Relaxed structures: Fm-3m CaF2(111) on R-3m Bi2Te2Se(0001)

4 cells of CaF2(111) on 3 of Bi2Te2Se(0001), with [1-10] along [10-10]; the film is strained by −2.8% and −2.8% in the plane and +3.0% along its normal. The learned potential PET-MAD placed the film on the substrate, for up to three pairs of terminations. DFT then relaxed up to 6 Å on each side of the interface, with the rest of the substrate held and the rest of the film rigid, and the same atoms of each slab alone.

The interface (18 Bi, 24 Ca, 48 F, 9 Se and 18 Te atoms), relaxed in r2SCAN+rVV10:
117
Lattice="0 7.4588 0 -6.4595 -3.7294 0 0 0 64" pbc="T T F"
Te -6.451 -3.725 7.683
Te -4.298 0.005 7.683
Te -2.145 3.734 7.683
Bi -4.3 -2.481 9.438
Bi -6.453 1.248 9.438
Bi -2.147 1.248 9.438
Se -6.455 -1.24 11.289
Se -2.148 -1.24 11.289
Se -4.302 2.49 11.289
Bi -4.306 0 13.126
Bi 0 0 13.126
Bi -2.153 3.729 13.126
Te -4.306 -2.486 14.884
Te -2.153 1.243 14.884
Te 0 4.973 14.884
Te -2.153 -1.243 17.989
Te -4.306 2.486 17.989
Te 0 2.486 17.989
Bi -4.306 0 19.747
Bi 0 0 19.747
Bi -2.153 3.729 19.747
Se -4.306 -2.486 21.594
Se -2.153 1.243 21.594
Se 0 4.973 21.594
Bi -2.153 -1.243 23.441
Bi -4.306 2.486 23.441
Bi 0 2.486 23.441
Te -4.306 0 25.199
Te 0 0 25.199
Te -2.153 3.729 25.199
Te -4.306 -2.486 28.304
Te -2.153 1.243 28.304
Te 0 4.972 28.304
Bi -2.153 -1.243 30.062
Bi -4.306 2.486 30.062
Bi 0 2.486 30.062
Se -4.309 -0.001 31.897
Se -6.457 3.728 31.899
Se -2.153 3.731 31.909
Bi -2.149 1.251 33.752
Bi -4.301 4.966 33.752
Bi -0.01 4.973 33.754
Te -4.294 2.489 35.497
Te -0.009 2.489 35.498
Te -2.155 6.21 35.502
F -5.312 -1.769 38.514
F -2.113 0.122 38.508
F -5.355 1.95 38.519
F -2.109 3.829 38.478
Ca -1.028 1.971 39.345
Ca -4.257 3.824 39.35
Ca -1.039 5.694 39.348
Ca -4.26 0.101 39.366
F -6.415 -3.628 40.175
F -3.179 -1.768 40.184
F -6.42 0.098 40.182
F -3.181 1.971 40.182
F -4.261 0.101 41.724
F -1.031 1.965 41.723
F -4.261 3.83 41.723
F -1.03 5.695 41.723
Ca -6.414 -3.628 42.554
Ca -3.183 -1.765 42.559
Ca -6.415 0.1 42.557
Ca -3.183 1.966 42.558
F -5.337 -1.764 43.382
F -2.108 0.101 43.382
F -5.337 1.965 43.381
F -2.107 3.83 43.383
F -6.413 -3.629 44.942
F -3.184 -1.764 44.942
F -6.413 0.101 44.942
F -3.184 1.965 44.942
Ca -5.337 -1.764 45.772
Ca -2.107 0.101 45.772
Ca -5.337 1.965 45.772
Ca -2.107 3.83 45.772
F -4.26 0.1 46.602
F -1.03 1.965 46.602
F -4.26 3.829 46.602
F -1.03 5.694 46.602
F -5.337 -1.764 48.17
F -2.107 0.101 48.17
F -5.337 1.965 48.17
F -2.107 3.83 48.17
Ca -4.26 0.1 49
Ca -1.03 1.965 49
Ca -4.26 3.83 49
Ca -1.03 5.695 49
F -6.413 -3.629 49.83
F -3.183 -1.765 49.83
F -6.413 0.1 49.83
F -3.183 1.965 49.83
F -4.26 0.1 51.396
F -1.03 1.965 51.396
F -4.26 3.829 51.396
F -1.03 5.694 51.396
Ca -6.415 -3.629 52.234
Ca -3.185 -1.764 52.234
Ca -6.415 0.101 52.234
Ca -3.185 1.965 52.234
F -5.335 -1.764 53.062
F -2.105 0.101 53.062
F -5.335 1.966 53.062
F -2.105 3.83 53.062
F -6.411 -3.628 54.607
F -3.182 -1.764 54.607
F -6.411 0.101 54.607
F -3.182 1.966 54.607
Ca -5.335 -1.764 55.445
Ca -2.105 0.1 55.445
Ca -5.335 1.965 55.445
Ca -2.105 3.83 55.445
F -4.257 0.103 56.309
F -1.028 1.968 56.309
F -4.257 3.832 56.309
F -1.028 5.697 56.309

The strained slab of Fm-3m CaF2(111) alone (24 Ca and 48 F atoms), relaxed in r2SCAN+rVV10:
72
Lattice="0 7.4588 0 -6.4595 -3.7294 0 0 0 32" pbc="T T F"
F -5.339 -1.761 7.101
F -2.109 0.104 7.1
F -5.339 1.968 7.1
F -2.109 3.833 7.1
Ca -4.262 0.104 7.954
Ca -1.033 1.968 7.953
Ca -4.262 3.833 7.953
Ca -1.033 5.698 7.953
F -6.416 -3.626 8.788
F -3.185 -1.761 8.788
F -6.416 0.104 8.788
F -3.186 1.969 8.788
F -4.261 0.103 10.332
F -1.032 1.968 10.332
F -4.262 3.833 10.332
F -1.032 5.697 10.333
Ca -6.415 -3.626 11.165
Ca -3.185 -1.761 11.165
Ca -6.415 0.104 11.165
Ca -3.185 1.968 11.165
F -5.339 -1.761 11.996
F -2.109 0.104 11.996
F -5.338 1.968 11.996
F -2.109 3.833 11.996
F -6.414 -3.626 13.557
F -3.185 -1.761 13.557
F -6.414 0.103 13.557
F -3.185 1.968 13.557
Ca -5.338 -1.762 14.387
Ca -2.108 0.103 14.387
Ca -5.338 1.968 14.387
Ca -2.108 3.832 14.387
F -4.261 0.103 15.217
F -1.031 1.967 15.217
F -4.261 3.832 15.217
F -1.031 5.697 15.217
F -5.338 -1.761 16.785
F -2.108 0.103 16.785
F -5.338 1.968 16.785
F -2.108 3.833 16.785
Ca -4.261 0.103 17.615
Ca -1.031 1.968 17.615
Ca -4.261 3.832 17.615
Ca -1.031 5.697 17.615
F -6.414 -3.627 18.445
F -3.184 -1.762 18.445
F -6.414 0.103 18.445
F -3.184 1.967 18.445
F -4.261 0.103 20.012
F -1.031 1.967 20.012
F -4.261 3.832 20.012
F -1.031 5.697 20.012
Ca -6.416 -3.626 20.849
Ca -3.186 -1.761 20.849
Ca -6.416 0.103 20.849
Ca -3.186 1.968 20.849
F -5.336 -1.761 21.677
F -2.106 0.104 21.677
F -5.336 1.968 21.677
F -2.106 3.833 21.677
F -6.412 -3.626 23.222
F -3.183 -1.761 23.222
F -6.412 0.104 23.222
F -3.183 1.968 23.222
Ca -5.336 -1.762 24.06
Ca -2.106 0.103 24.06
Ca -5.336 1.968 24.06
Ca -2.106 3.832 24.06
F -4.258 0.106 24.924
F -1.029 1.97 24.924
F -4.258 3.835 24.924
F -1.029 5.7 24.924
